Relaxed point defects in Ac3CsSb2Te2 (R-3m)

Each is one defect in a periodic cell, named by the atoms that it adds and removes. Nearby atoms may have rearranged, and its site needn't be the most stable one. Unless it was free, the lattice is the bulk crystal's, which may come from another functional.

One Te vacancy (Ac18Cs6Sb12Te11, charge +2), loosely relaxed in r2SCAN+rVV10:
47
Lattice="-4.8189 8.3466 0 9.6379 8.3466 0 4.8189 2.7822 -16.7441" pbc="T T T"
Sb 4.819 5.537 -14.752
Sb 7.237 9.739 -14.776
Sb 12.075 9.743 -14.757
Sb 4.87 13.932 -14.815
Sb 9.605 13.887 -14.848
Sb 2.391 9.744 -14.748
Ac 2.568 12.612 -12.98
Ac 11.918 12.589 -12.978
Ac 9.639 16.53 -12.975
Ac 4.821 8.337 -12.822
Ac 9.649 8.366 -12.813
Ac 7.213 12.483 -12.788
Te 2.389 6.927 -11.002
Te 7.214 6.89 -10.995
Te 4.749 11.141 -10.989
Te 9.715 11.151 -10.995
Te 7.286 15.347 -11.007
Cs 7.238 9.744 -8.365
Cs 4.848 13.922 -8.351
Cs 4.826 5.626 -8.304
Cs 2.473 9.695 -8.304
Cs 11.97 9.691 -8.293
Cs 9.622 13.899 -8.348
Te 0.004 8.345 -5.754
Te 2.412 4.172 -5.745
Te 9.618 8.335 -5.714
Te 4.842 8.354 -5.695
Te 2.414 12.513 -5.739
Te 7.237 12.518 -5.728
Ac 0.002 2.776 -3.909
Ac 7.24 6.944 -3.899
Ac -2.407 6.958 -3.918
Ac 2.402 6.952 -3.925
Ac -0.004 11.117 -3.926
Ac 4.833 11.145 -3.905
Sb 4.807 5.555 -1.957
Sb 0.004 5.567 -1.939
Sb -2.4 9.739 -1.935
Sb 2.413 9.737 -1.944
Sb 7.228 9.734 -1.931
Sb 4.834 13.917 -1.936
Ac -2.384 4.179 -0.055
Ac 4.802 8.304 -0.054
Ac 2.398 12.532 -0.076
Ac 2.407 4.183 -0.026
Ac -4.808 8.35 -0.013
Ac 0.019 8.337 -0.027

One Sb vacancy (Ac18Cs6Sb11Te12, charge +3), relaxed in r2SCAN+rVV10:
47
Lattice="-4.8189 8.3466 0 9.6379 8.3466 0 4.8189 2.7822 -16.7441" pbc="T T T"
Sb 4.879 5.564 -14.809
Sb 7.239 9.736 -14.801
Sb 12.025 9.7 -14.797
Sb 2.433 9.772 -14.807
Sb 9.589 13.901 -14.8
Ac 12.08 12.569 -12.864
Ac 4.822 8.349 -12.838
Ac 9.623 16.655 -12.841
Ac 9.668 8.549 -12.709
Ac 2.207 12.378 -12.689
Ac 7.406 12.422 -12.705
Te 7.305 6.913 -11.125
Te 4.831 11.194 -11.097
Te 7.164 15.25 -11.081
Te 2.412 6.958 -11.02
Te -0.1 11.07 -10.942
Te 9.725 11.176 -10.879
Cs 4.824 5.576 -8.36
Cs 2.432 9.745 -8.361
Cs 7.173 9.712 -8.371
Cs 4.805 13.891 -8.374
Cs 0.013 5.639 -8.327
Cs -2.383 9.677 -8.29
Te 9.611 8.328 -5.768
Te 2.412 4.176 -5.718
Te 4.818 8.346 -5.726
Te 0.028 8.361 -5.711
Te 2.415 12.521 -5.728
Te 7.228 12.526 -5.743
Ac -0.017 2.743 -3.976
Ac -2.424 6.976 -3.995
Ac 2.435 6.963 -3.952
Ac 7.219 6.956 -3.936
Ac 0.013 11.141 -3.915
Ac 4.826 11.124 -3.939
Sb -0.035 5.544 -1.998
Sb 4.863 13.931 -1.972
Sb 4.816 5.534 -1.891
Sb 7.236 9.74 -1.947
Sb -2.382 9.752 -1.907
Sb 2.378 9.751 -1.88
Ac 2.282 4.241 -0.139
Ac -0.015 8.187 -0.13
Ac 2.563 12.615 -0.14
Ac 0.012 0.018 -0.02
Ac 4.824 8.341 -0.025
Ac 7.212 12.486 -0.01

One Sb vacancy (Ac18Cs6Sb11Te12, charge +1), loosely relaxed in r2SCAN+rVV10:
47
Lattice="-4.8189 8.3466 0 9.6379 8.3466 0 4.8189 2.7822 -16.7441" pbc="T T T"
Sb 4.839 5.555 -14.801
Sb 7.232 9.733 -14.804
Sb 12.039 9.718 -14.799
Sb 2.428 9.754 -14.804
Sb 9.622 13.913 -14.802
Ac 4.822 8.344 -12.836
Ac 9.645 8.356 -12.843
Ac 2.386 12.504 -12.834
Ac 7.248 12.514 -12.84
Ac 12.057 12.531 -12.849
Ac 9.648 16.686 -12.842
Te 2.411 6.947 -11.007
Te 7.256 6.939 -11.042
Te 0.015 11.131 -11.02
Te 9.614 11.099 -11.045
Te 4.825 11.154 -11.043
Te 7.215 15.287 -11.043
Cs 4.823 5.57 -8.368
Cs -2.406 9.726 -8.367
Cs 2.416 9.735 -8.37
Cs 7.217 9.725 -8.362
Cs 4.826 13.913 -8.366
Cs 9.637 13.909 -8.375
Te 2.406 4.172 -5.738
Te 0.003 8.339 -5.74
Te 4.821 8.347 -5.747
Te 9.637 8.349 -5.742
Te 2.413 12.522 -5.741
Te 7.234 12.525 -5.734
Ac -0.003 2.779 -3.918
Ac -2.415 6.955 -3.917
Ac 2.422 6.961 -3.927
Ac 7.225 6.959 -3.918
Ac 0.004 11.129 -3.923
Ac 4.82 11.124 -3.92
Sb 4.817 5.548 -1.929
Sb 0.025 5.584 -1.909
Sb -2.399 9.744 -1.923
Sb 2.397 9.746 -1.93
Sb 7.23 9.743 -1.945
Sb 4.798 13.898 -1.932
Ac 2.411 4.165 -0.009
Ac 0.003 8.343 -0.012
Ac 4.819 8.342 -0.017
Ac 9.637 8.347 -0.01
Ac 2.417 12.518 -0.007
Ac 7.224 12.507 0

One Sb vacancy (Ac18Cs6Sb11Te12, charge +2, atomic moments summing to 0.2 μB), relaxed in r2SCAN+rVV10:
47
Lattice="-4.8189 8.3466 0 9.6379 8.3466 0 4.8189 2.7822 -16.7441" pbc="T T T"
Sb 4.856 5.561 -14.808
Sb 7.234 9.736 -14.806
Sb 12.033 9.712 -14.801
Sb 2.429 9.762 -14.808
Sb 9.609 13.909 -14.805
Ac 12.066 12.547 -12.856
Ac 4.818 8.345 -12.838
Ac 9.653 8.442 -12.79
Ac 2.304 12.448 -12.77
Ac 7.313 12.474 -12.786
Ac 9.635 16.673 -12.843
Te 7.272 6.932 -11.078
Te 4.826 11.169 -11.066
Te 7.191 15.274 -11.061
Te 2.408 6.952 -11.015
Te -0.028 11.11 -10.989
Te 9.652 11.131 -10.977
Cs 0.004 5.593 -8.353
Cs 4.826 5.575 -8.364
Cs 2.422 9.739 -8.364
Cs 7.198 9.718 -8.365
Cs 4.817 13.903 -8.369
Cs -2.395 9.709 -8.336
Te 2.41 4.174 -5.727
Te 0.014 8.347 -5.72
Te 4.819 8.346 -5.73
Te 9.631 8.337 -5.744
Te 2.414 12.52 -5.732
Te 7.232 12.523 -5.732
Ac -0.006 2.765 -3.94
Ac -2.417 6.959 -3.945
Ac 2.428 6.96 -3.934
Ac 7.224 6.955 -3.923
Ac 0.008 11.134 -3.918
Ac 4.823 11.125 -3.925
Sb 4.818 5.542 -1.913
Sb 0.003 5.566 -1.944
Sb -2.388 9.746 -1.915
Sb 2.389 9.749 -1.906
Sb 7.234 9.741 -1.946
Sb 4.826 13.912 -1.947
Ac 2.353 4.2 -0.071
Ac -0.005 8.268 -0.07
Ac 2.486 12.566 -0.073
Ac 0.006 0.008 -0.017
Ac 4.824 8.342 -0.025
Ac 7.22 12.499 -0.008

One Cs vacancy (Ac18Cs5Sb12Te12, charge -1), relaxed in r2SCAN+rVV10:
47
Lattice="-4.8189 8.3466 0 9.6379 8.3466 0 4.8189 2.7822 -16.7441" pbc="T T T"
Sb 4.819 5.557 -14.808
Sb 2.407 9.735 -14.809
Sb 7.236 9.736 -14.811
Sb 12.049 9.739 -14.805
Sb 4.821 13.909 -14.809
Sb 9.643 13.907 -14.809
Ac 4.828 8.348 -12.829
Ac 9.637 8.333 -12.827
Ac 2.423 12.522 -12.819
Ac 7.22 12.52 -12.83
Ac 12.051 12.524 -12.833
Ac 9.638 16.683 -12.834
Te 2.41 6.954 -10.98
Te 7.234 6.957 -11.032
Te -0.009 11.12 -11.001
Te 4.83 11.128 -11.033
Te 9.643 11.131 -11.012
Te 7.231 15.298 -11.047
Cs 4.927 5.562 -8.379
Cs 7.231 9.735 -8.38
Cs 2.474 9.836 -8.379
Cs 9.527 13.909 -8.38
Cs 7.167 17.983 -8.381
Te 2.411 4.174 -5.779
Te 0.015 8.353 -5.76
Te 4.815 8.339 -5.745
Te 9.632 8.345 -5.723
Te 2.41 12.521 -5.712
Te 7.226 12.515 -5.725
Ac -0.006 2.779 -3.928
Ac 2.408 6.948 -3.924
Ac -2.418 6.95 -3.94
Ac 7.239 6.952 -3.929
Ac 0.002 11.136 -3.924
Ac 4.822 11.138 -3.932
Sb 2.411 9.733 -1.953
Sb 0.003 5.569 -1.948
Sb 4.816 5.566 -1.949
Sb -2.404 9.737 -1.949
Sb 7.222 9.735 -1.946
Sb 4.82 13.909 -1.948
Ac 2.41 4.172 -0.005
Ac 0.002 8.346 -0.005
Ac 4.819 8.344 -0.007
Ac 2.41 12.518 -0.007
Ac 7.231 12.518 -0.008
Ac 4.82 16.692 -0.008

One interstitial Te atom (Ac18Cs6Sb12Te13, charge -2), relaxed in r2SCAN+rVV10:
49
Lattice="-4.8189 8.3466 0 9.6379 8.3466 0 4.8189 2.7822 -16.7441" pbc="T T T"
Ac 4.819 2.798 -16.714
Ac 2.422 6.935 -16.715
Ac 9.669 11.151 -16.736
Ac 7.259 15.312 -16.722
Sb 2.445 9.745 -14.896
Sb 7.218 9.727 -14.927
Sb 4.809 13.89 -14.915
Sb 4.811 5.557 -14.779
Sb 12.054 9.78 -14.806
Sb 9.673 13.887 -14.796
Ac 9.628 8.334 -12.969
Ac 4.856 8.377 -12.902
Ac 2.446 12.51 -12.902
Ac 7.198 12.494 -12.942
Ac 9.661 16.698 -12.921
Ac 2.411 4.173 -12.475
Te 9.361 10.955 -11.174
Te 7.176 15.27 -11.174
Te 7.283 6.958 -11.094
Te 2.457 7.26 -11.134
Te 0.274 11.001 -11.13
Te 4.842 11.15 -11.016
Te 2.318 4.186 -9.268
Cs 2.404 9.716 -8.359
Cs 7.245 9.731 -8.401
Cs 4.809 13.9 -8.423
Cs 5.168 5.743 -8.347
Cs 9.198 14.15 -8.324
Cs 7.251 17.65 -8.349
Te 9.599 8.3 -5.727
Te 4.832 8.375 -5.703
Te 2.447 12.501 -5.695
Te 7.171 12.487 -5.705
Te 2.425 4.183 -5.603
Te 0.035 8.365 -5.643
Ac 0.018 2.782 -3.922
Ac -2.415 6.947 -3.882
Ac 2.431 6.935 -3.873
Ac 7.222 6.948 -3.87
Ac 4.815 11.118 -3.853
Ac -0.009 11.152 -3.87
Sb -0.022 5.543 -1.973
Sb -2.432 9.717 -1.97
Sb 7.248 9.737 -1.951
Sb 4.841 5.572 -1.912
Sb 2.423 9.748 -1.936
Sb 4.827 13.915 -1.933
Ac 2.382 4.153 -0.024
Ac -0.003 8.332 -0.049

One interstitial Te atom (Ac18Cs6Sb12Te13, charge -1, atomic moments summing to 0.5 μB), loosely relaxed in r2SCAN+rVV10:
49
Lattice="-4.8189 8.3466 0 9.6379 8.3466 0 4.8189 2.7822 -16.7441" pbc="T T T"
Ac 2.43 6.909 -16.722
Ac 0.013 11.109 -16.722
Ac 7.238 15.283 -16.736
Sb 2.436 9.712 -14.865
Sb 7.237 9.731 -14.909
Sb 4.809 13.865 -14.874
Sb 4.825 5.528 -14.783
Sb 12.032 9.769 -14.823
Sb 9.66 13.874 -14.8
Ac 9.624 8.333 -12.963
Ac 9.591 16.71 -12.952
Ac 4.902 8.368 -12.941
Ac 2.435 12.468 -12.876
Ac 7.208 12.497 -12.902
Ac 12.045 12.532 -12.599
Te 2.441 7.281 -11.2
Te 7.283 6.943 -11.112
Te 0.183 10.998 -11.06
Te 9.436 10.975 -11.117
Te 7.158 15.315 -11.14
Te 4.841 11.111 -11.013
Te 2.323 4.875 -9.394
Cs 7.236 9.702 -8.389
Cs 12.039 9.748 -8.426
Cs 4.809 13.86 -8.404
Cs 5.41 5.657 -8.261
Cs 2.427 9.606 -8.332
Cs 8.937 14.151 -8.234
Te 9.648 8.282 -5.769
Te 2.42 4.157 -5.668
Te 4.856 8.326 -5.694
Te -0.011 8.368 -5.674
Te 7.16 12.424 -5.656
Te 2.493 12.43 -5.649
Ac 0.024 2.742 -3.924
Ac -2.416 6.917 -3.879
Ac 2.415 6.919 -3.907
Ac 7.258 6.915 -3.874
Ac -0.008 11.129 -3.876
Ac 4.829 11.056 -3.815
Sb -0.004 5.516 -1.969
Sb -2.422 9.696 -1.961
Sb 4.83 5.555 -1.933
Sb 2.399 9.708 -1.932
Sb 7.275 9.696 -1.936
Sb 4.835 13.878 -1.921
Ac 2.401 4.13 -0.026
Ac -0.01 8.309 -0.039
Ac 4.842 8.349 -0.015

One interstitial Sb atom (Ac18Cs6Sb13Te12, charge +1), loosely relaxed in r2SCAN+rVV10:
49
Lattice="-4.8189 8.3466 0 9.6379 8.3466 0 4.8189 2.7822 -16.7441" pbc="T T T"
Sb 7.041 12.466 -14.925
Sb 4.739 5.575 -14.849
Sb 7.287 9.507 -14.814
Sb 2.382 9.764 -14.841
Sb 11.989 9.758 -14.821
Sb 4.627 14.154 -14.821
Sb 9.57 13.943 -14.708
Ac 4.778 8.345 -12.863
Ac 2.37 12.563 -12.859
Ac 9.633 8.411 -12.767
Ac 12.058 12.519 -12.83
Ac 9.609 16.803 -12.837
Ac 7.314 12.659 -11.9
Te 2.35 6.982 -11.05
Te 7.187 6.978 -11.01
Te 0 11.196 -11.002
Te 4.683 11.092 -10.925
Te 9.832 11.083 -10.778
Te 7.243 15.623 -10.768
Cs 4.746 5.605 -8.397
Cs 2.319 9.723 -8.361
Cs 0.058 5.653 -8.295
Cs 7.175 9.677 -8.341
Cs 4.703 13.975 -8.339
Cs 2.513 1.536 -8.193
Te 4.765 8.349 -5.778
Te 9.581 8.37 -5.77
Te 2.336 12.545 -5.788
Te 7.169 12.528 -5.828
Te 2.352 4.216 -5.729
Te -0.056 8.353 -5.73
Ac -0.079 2.795 -3.977
Ac 2.359 6.987 -3.951
Ac 7.169 6.97 -3.961
Ac -0.052 11.149 -3.961
Ac 4.761 11.147 -3.987
Ac 7.151 15.298 -3.982
Sb 2.361 9.769 -2.103
Sb -0.1 5.579 -2.016
Sb 4.754 5.58 -2.014
Sb -2.485 9.719 -2.023
Sb 7.166 9.758 -1.984
Sb 4.761 13.922 -1.99
Ac 2.289 4.152 -0.157
Ac 4.766 8.324 -0.108
Ac -0.068 8.363 -0.142
Ac 7.183 12.546 -0.071
Ac 2.327 12.576 -0.11
Ac 9.572 8.353 -0.046

One interstitial Sb atom (Ac18Cs6Sb13Te12, charge +3), relaxed in r2SCAN+rVV10:
49
Lattice="-4.8189 8.3466 0 9.6379 8.3466 0 4.8189 2.7822 -16.7441" pbc="T T T"
Sb 7.12 12.586 -15.692
Sb 4.739 5.582 -14.81
Sb 7.292 9.579 -14.756
Sb 2.308 9.7 -14.764
Sb 9.551 13.958 -14.76
Sb 4.749 14.093 -14.819
Sb 12.051 9.806 -14.705
Ac 4.777 8.321 -12.816
Ac 2.34 12.531 -12.808
Ac 9.651 8.411 -12.696
Ac 12.05 12.545 -12.742
Ac 9.588 16.764 -12.716
Ac 7.198 12.494 -12.428
Te 2.356 6.982 -10.995
Te 7.204 6.957 -11.012
Te 4.698 11.096 -10.966
Te -0.028 11.183 -10.951
Te 9.671 11.149 -10.86
Te 7.206 15.339 -10.881
Cs 2.43 1.432 -8.295
Cs 0.004 5.633 -8.305
Cs 4.79 5.629 -8.335
Cs 7.134 9.706 -8.339
Cs 2.349 9.753 -8.327
Cs 4.709 13.902 -8.336
Te 9.583 8.366 -5.793
Te 7.18 12.541 -5.783
Te 2.361 4.219 -5.728
Te -0.007 8.409 -5.696
Te 4.717 8.401 -5.683
Te 2.35 12.501 -5.691
Ac -0.067 2.781 -3.99
Ac -2.462 6.991 -4.006
Ac 7.187 6.997 -3.997
Ac 2.338 6.952 -3.93
Ac -0.101 11.182 -3.936
Ac 4.833 11.202 -3.943
Sb -0.09 5.55 -2.007
Sb 4.74 5.604 -2.003
Sb -2.489 9.747 -1.984
Sb 7.204 9.754 -1.968
Sb 4.817 13.989 -1.992
Sb 2.357 9.815 -1.866
Ac 2.304 4.186 -0.086
Ac -0.303 8.193 -0.08
Ac 4.98 8.234 -0.052
Ac 7.187 12.53 -0.054
Ac 2.383 12.911 -0.116
Ac -0.032 0.055 -0.001

One interstitial Sb atom (Ac18Cs6Sb13Te12, charge -1), relaxed in r2SCAN+rVV10:
49
Lattice="-4.8189 8.3466 0 9.6379 8.3466 0 4.8189 2.7822 -16.7441" pbc="T T T"
Ac 7.159 6.915 -16.732
Ac 0.005 11.11 -16.706
Ac 4.748 11.078 -16.696
Ac 12.014 15.305 -16.708
Sb 4.756 5.538 -14.865
Sb 11.96 9.665 -14.933
Sb 9.498 13.845 -14.911
Sb 2.386 9.723 -14.767
Sb 7.149 9.668 -14.794
Sb 4.708 13.857 -14.794
Ac 9.467 16.595 -13.058
Ac 11.846 12.407 -13.036
Ac 9.605 8.309 -12.878
Ac 7.101 12.453 -12.852
Ac 4.759 8.179 -12.704
Ac 2.205 12.559 -12.689
Te 9.536 11.09 -11.066
Te 2.103 7.375 -11.006
Te 0.161 10.667 -10.995
Te 4.739 11.094 -10.991
Te 7.182 15.236 -11.048
Te 7.402 7.057 -10.901
Sb 3.904 5.063 -10.667
Cs 0.15 5.505 -8.469
Cs 12.03 9.806 -8.46
Cs 7.196 9.804 -8.356
Cs 4.896 13.864 -8.351
Cs 2.471 9.796 -8.213
Cs 5.398 5.863 -7.81
Te -0.054 8.3 -5.775
Te 9.58 8.317 -5.755
Te 2.437 4.155 -5.747
Te 7.234 12.504 -5.722
Te 4.792 8.458 -5.562
Te 2.515 12.437 -5.543
Ac -0.005 2.761 -3.908
Ac -2.448 6.936 -3.907
Ac 2.347 6.93 -3.901
Ac -0.029 11.068 -3.896
Ac 7.222 6.955 -3.812
Ac 4.872 11.143 -3.748
Sb -0.052 5.538 -1.961
Sb 4.742 5.518 -1.976
Sb -2.438 9.702 -1.96
Sb 2.345 9.681 -1.941
Sb 7.238 9.709 -1.883
Sb 4.784 13.916 -1.893
Ac 4.725 8.286 -0.025
Ac 2.296 12.452 -0.034

One interstitial Sb atom (Ac18Cs6Sb13Te12, charge -3), loosely relaxed in r2SCAN+rVV10:
49
Lattice="-4.8189 8.3466 0 9.6379 8.3466 0 4.8189 2.7822 -16.7441" pbc="T T T"
Ac 7.248 15.273 -16.724
Ac 12.045 15.287 -16.732
Ac 9.632 19.463 -16.74
Sb 4.984 13.792 -14.869
Sb 4.66 5.43 -14.825
Sb 2.399 9.748 -14.761
Sb 12.053 9.689 -14.786
Sb 7.273 10.014 -14.822
Sb 9.672 13.889 -14.788
Sb 7.015 7.257 -14.147
Ac 12.039 12.495 -12.855
Ac 9.618 16.68 -12.859
Ac 9.683 8.325 -12.764
Ac 2.406 12.585 -12.809
Ac 7.25 12.583 -12.823
Ac 4.626 8.42 -12.631
Te 0.012 11.112 -10.98
Te 9.654 11.112 -10.96
Te 2.302 6.891 -10.895
Te 4.825 11.233 -10.925
Te 7.268 15.299 -10.893
Te 7.213 6.922 -10.613
Cs -2.4 9.744 -8.367
Cs 2.424 9.744 -8.37
Cs 7.225 9.782 -8.352
Cs 4.753 5.51 -8.317
Cs 9.629 13.84 -8.332
Cs 4.884 13.892 -8.298
Te 0.016 8.315 -5.807
Te 9.64 8.347 -5.783
Te 4.83 8.352 -5.765
Te 2.435 12.501 -5.765
Te 7.229 12.49 -5.775
Te 2.404 4.15 -5.73
Ac -0.017 2.757 -3.908
Ac -2.414 6.914 -3.932
Ac 2.436 6.967 -3.906
Ac 7.264 6.955 -3.899
Ac 0.049 11.097 -3.938
Ac 4.838 11.12 -3.865
Sb -2.403 9.623 -2.056
Sb -0.037 5.563 -2.021
Sb 4.894 5.556 -2.05
Sb 2.427 9.728 -1.989
Sb 7.23 9.729 -1.974
Sb 4.838 13.914 -1.967
Ac 2.444 4.107 -0.382
Ac 0.002 8.343 -0.027
Ac 4.882 8.321 -0.011

One interstitial Sb atom (Ac18Cs6Sb13Te12, charge +2, atomic moments summing to 0.5 μB), loosely relaxed in r2SCAN+rVV10:
49
Lattice="-4.8189 8.3466 0 9.6379 8.3466 0 4.8189 2.7822 -16.7441" pbc="T T T"
Sb 7.069 12.503 -14.866
Sb 4.774 5.599 -14.847
Sb 7.221 9.592 -14.838
Sb 2.374 9.753 -14.843
Sb 11.986 9.759 -14.829
Sb 4.637 14.079 -14.847
Sb 9.581 13.94 -14.725
Ac 4.732 8.34 -12.838
Ac 9.646 8.418 -12.772
Ac 2.346 12.527 -12.838
Ac 12.07 12.511 -12.819
Ac 9.6 16.804 -12.825
Ac 7.304 12.626 -11.805
Te 7.197 6.986 -11.069
Te 2.326 6.963 -11.048
Te -0.016 11.183 -10.986
Te 4.655 11.078 -10.91
Te 9.853 11.061 -10.782
Te 7.22 15.617 -10.786
Cs 4.767 5.615 -8.392
Cs 0.06 5.66 -8.285
Cs 2.307 9.711 -8.332
Cs 7.175 9.653 -8.331
Cs 4.672 13.982 -8.329
Cs 2.511 1.507 -8.19
Te 4.763 8.355 -5.767
Te 9.582 8.367 -5.771
Te 2.336 12.543 -5.777
Te 7.166 12.534 -5.833
Te 2.366 4.222 -5.723
Te -0.044 8.359 -5.714
Ac -0.077 2.798 -3.998
Ac 2.368 6.99 -3.956
Ac 7.174 6.974 -3.969
Ac -0.047 11.154 -3.964
Ac 4.766 11.154 -3.99
Ac 7.152 15.303 -3.998
Sb 2.364 9.769 -2.064
Sb -0.092 5.578 -2.025
Sb 4.76 5.586 -2.008
Sb -2.49 9.733 -2.028
Sb 7.18 9.765 -1.992
Sb 4.773 13.936 -1.993
Ac 2.294 4.157 -0.199
Ac -0.09 8.352 -0.168
Ac 4.793 8.344 -0.141
Ac 9.578 8.36 -0.056
Ac 7.188 12.548 -0.094
Ac 2.35 12.586 -0.142

One interstitial Sb atom (Ac18Cs6Sb13Te12, charge +4, atomic moments summing to 0.5 μB), relaxed in r2SCAN+rVV10:
49
Lattice="-4.8189 8.3466 0 9.6379 8.3466 0 4.8189 2.7822 -16.7441" pbc="T T T"
Sb 7.121 12.571 -15.679
Sb 4.768 5.603 -14.809
Sb 2.286 9.688 -14.771
Sb 7.229 9.7 -14.753
Sb 9.53 13.93 -14.753
Sb 4.779 13.989 -14.784
Sb 12.053 9.81 -14.725
Ac 4.717 8.325 -12.795
Ac 2.318 12.492 -12.79
Ac 9.683 8.428 -12.711
Ac 12.061 12.539 -12.734
Ac 9.576 16.765 -12.708
Ac 7.189 12.506 -12.337
Te 7.219 6.978 -11.103
Te 2.333 6.972 -10.993
Te 4.679 11.084 -10.945
Te 9.691 11.136 -10.866
Te -0.039 11.173 -10.94
Te 7.189 15.373 -10.876
Cs 2.435 1.428 -8.27
Cs 0 5.639 -8.295
Cs 4.81 5.642 -8.341
Cs 2.339 9.739 -8.302
Cs 7.142 9.685 -8.328
Cs 4.684 13.92 -8.33
Te 9.587 8.361 -5.789
Te 7.18 12.547 -5.789
Te 2.372 4.222 -5.737
Te 0 8.41 -5.678
Te 4.718 8.402 -5.67
Te 2.35 12.497 -5.676
Ac -0.061 2.785 -4.021
Ac -2.46 6.99 -4.019
Ac 7.195 6.997 -4.007
Ac 4.842 11.208 -3.955
Ac 2.342 6.94 -3.942
Ac -0.104 11.184 -3.944
Sb -0.078 5.534 -2.002
Sb 4.745 5.6 -1.985
Sb -2.496 9.77 -1.987
Sb 7.225 9.767 -1.984
Sb 4.829 13.995 -1.992
Sb 2.359 9.804 -1.85
Ac 2.313 4.181 -0.103
Ac -0.347 8.176 -0.112
Ac 5.027 8.261 -0.101
Ac 7.185 12.523 -0.064
Ac 2.415 12.906 -0.139
Ac -0.029 0.064 -0.014

One interstitial Sb atom (Ac18Cs6Sb13Te12, charge -2, atomic moments summing to 0.3 μB), loosely relaxed in r2SCAN+rVV10:
49
Lattice="-4.8189 8.3466 0 9.6379 8.3466 0 4.8189 2.7822 -16.7441" pbc="T T T"
Ac 7.247 15.269 -16.726
Ac 12.046 15.289 -16.726
Ac 9.636 19.452 -16.739
Sb 4.978 13.776 -14.861
Sb 4.662 5.419 -14.838
Sb 12.043 9.684 -14.787
Sb 2.407 9.754 -14.753
Sb 7.271 10.03 -14.826
Sb 9.664 13.9 -14.784
Sb 7.06 7.31 -14.174
Ac 12.04 12.495 -12.848
Ac 2.411 12.614 -12.793
Ac 7.246 12.591 -12.791
Ac 9.628 16.698 -12.847
Ac 9.695 8.341 -12.737
Ac 4.638 8.402 -12.623
Te 0.016 11.123 -10.991
Te 9.647 11.124 -10.953
Te 2.298 6.883 -10.905
Te 4.812 11.222 -10.933
Te 7.281 15.31 -10.9
Te 7.213 6.921 -10.622
Cs 2.428 1.408 -8.371
Cs 2.418 9.743 -8.373
Cs 7.219 9.778 -8.355
Cs 4.752 5.507 -8.32
Cs 9.626 13.845 -8.327
Cs 4.883 13.884 -8.312
Te 0.012 8.316 -5.785
Te 4.83 8.345 -5.754
Te 9.646 8.344 -5.785
Te 2.436 12.502 -5.757
Te 7.223 12.47 -5.756
Te 2.412 4.148 -5.722
Ac -0.011 2.751 -3.925
Ac -2.423 6.903 -3.946
Ac 2.429 6.962 -3.918
Ac 7.264 6.953 -3.916
Ac 0.043 11.096 -3.938
Ac 4.824 11.109 -3.876
Sb -2.409 9.605 -2.06
Sb -0.04 5.56 -2.026
Sb 4.894 5.567 -2.035
Sb 2.42 9.717 -1.98
Sb 7.245 9.729 -1.975
Sb 4.83 13.897 -1.967
Ac 2.437 4.088 -0.404
Ac -0.016 8.337 -0.027
Ac 4.885 8.338 -0.019

One interstitial Cs atom (Ac18Cs7Sb12Te12, charge +1), relaxed in r2SCAN+rVV10:
49
Lattice="-4.8189 8.3466 0 9.6379 8.3466 0 4.8189 2.7822 -16.7441" pbc="T T T"
Sb 12.058 9.743 -14.851
Sb 4.84 5.567 -14.824
Sb 2.419 9.734 -14.822
Sb 7.229 9.731 -14.849
Sb 4.823 13.903 -14.844
Sb 9.636 13.896 -14.839
Ac 12.064 12.523 -12.971
Ac 4.845 8.358 -12.884
Ac 9.648 8.357 -12.937
Ac 2.446 12.522 -12.881
Ac 7.211 12.489 -12.904
Ac 9.631 16.678 -12.915
Te 2.41 7.036 -11.068
Te 7.308 6.997 -11.093
Te 0.079 11.077 -11.074
Te 7.185 15.267 -11.133
Te 4.828 11.111 -11.023
Te 9.62 11.112 -11.049
Cs 2.52 4.221 -9.06
Cs 2.407 9.731 -8.375
Cs 7.238 9.789 -8.391
Cs 4.79 13.826 -8.403
Cs 5.424 5.935 -8.251
Cs 9.149 14.097 -8.29
Cs 7.122 17.545 -8.294
Te 9.574 8.294 -5.731
Te 0.007 8.356 -5.702
Te 4.814 8.392 -5.7
Te 2.429 12.488 -5.701
Te 7.186 12.506 -5.705
Te 2.385 4.166 -5.631
Ac -0.031 2.754 -3.887
Ac -2.428 6.95 -3.872
Ac 7.208 6.944 -3.866
Ac 2.411 6.969 -3.883
Ac 0.005 11.126 -3.881
Ac 4.811 11.127 -3.854
Sb -0.005 5.554 -1.963
Sb 4.809 5.557 -1.95
Sb -2.413 9.734 -1.961
Sb 2.397 9.732 -1.942
Sb 7.228 9.729 -1.936
Sb 4.813 13.913 -1.935
Ac -2.402 4.177 -0.019
Ac 2.41 4.167 -0.031
Ac -4.8 8.348 -0.021
Ac -0.009 8.335 -0.025
Ac 4.812 8.339 -0.034
Ac 2.402 12.512 -0.025

One interstitial Ac atom (Ac19Cs6Sb12Te12, charge +3), relaxed in r2SCAN+rVV10:
49
Lattice="-4.8189 8.3466 0 9.6379 8.3466 0 4.8189 2.7822 -16.7441" pbc="T T T"
Sb 4.866 5.583 -14.813
Sb 7.239 9.743 -14.808
Sb 12.063 9.707 -14.85
Sb 4.823 13.899 -14.809
Sb 9.607 13.917 -14.832
Sb 2.409 9.732 -14.748
Ac 12.06 12.518 -13.179
Ac 9.652 8.334 -12.926
Ac 4.875 8.363 -12.862
Ac 2.454 12.545 -12.852
Ac 7.194 12.502 -12.886
Ac 9.605 16.659 -12.913
Te 7.316 7.013 -11.06
Te 7.203 15.277 -11.114
Te 4.819 11.11 -11.005
Te 2.403 6.901 -10.92
Te -0.045 11.142 -10.924
Te 9.756 11.19 -10.913
Ac 2.478 4.208 -9.28
Cs 4.788 13.819 -8.37
Cs 2.436 9.743 -8.291
Cs 7.222 9.792 -8.333
Cs 5.464 5.948 -8.191
Cs 9.067 14.14 -8.211
Cs 7.123 17.466 -8.221
Te 2.41 4.172 -6.038
Te -0.011 8.347 -5.719
Te 9.575 8.293 -5.709
Te 4.819 8.394 -5.678
Te 2.445 12.493 -5.679
Te 7.182 12.505 -5.677
Ac -0.03 2.756 -3.922
Ac -2.432 6.947 -3.863
Ac 7.217 6.947 -3.86
Ac 2.403 6.968 -3.936
Ac 0.012 11.12 -3.931
Ac 4.818 11.128 -3.847
Sb 0.02 5.547 -1.976
Sb 4.787 5.55 -1.983
Sb 2.374 9.707 -1.965
Sb -2.406 9.762 -1.977
Sb 7.253 9.743 -1.925
Sb 4.812 13.91 -1.908
Ac 4.801 8.336 -0.056
Ac 2.38 12.49 -0.057
Ac -2.392 4.195 -0.029
Ac 2.421 4.176 -0.04
Ac -4.78 8.347 -0.033
Ac -0.015 8.329 -0.021
